Relaxed crystal structures

CaLu2O4 (Fd-3m), relaxed in HSE06:
{"group": "Fd-3m", "origin": 2, "cell": {"a": 9.45}, "sites": [["Ca", "8a", 0.125, 0.125, 0.125], ["Lu", "16d", 0.5, 0.5, 0.5], ["O", "32e", 0.2638, 0.2638, 0.2638]]}
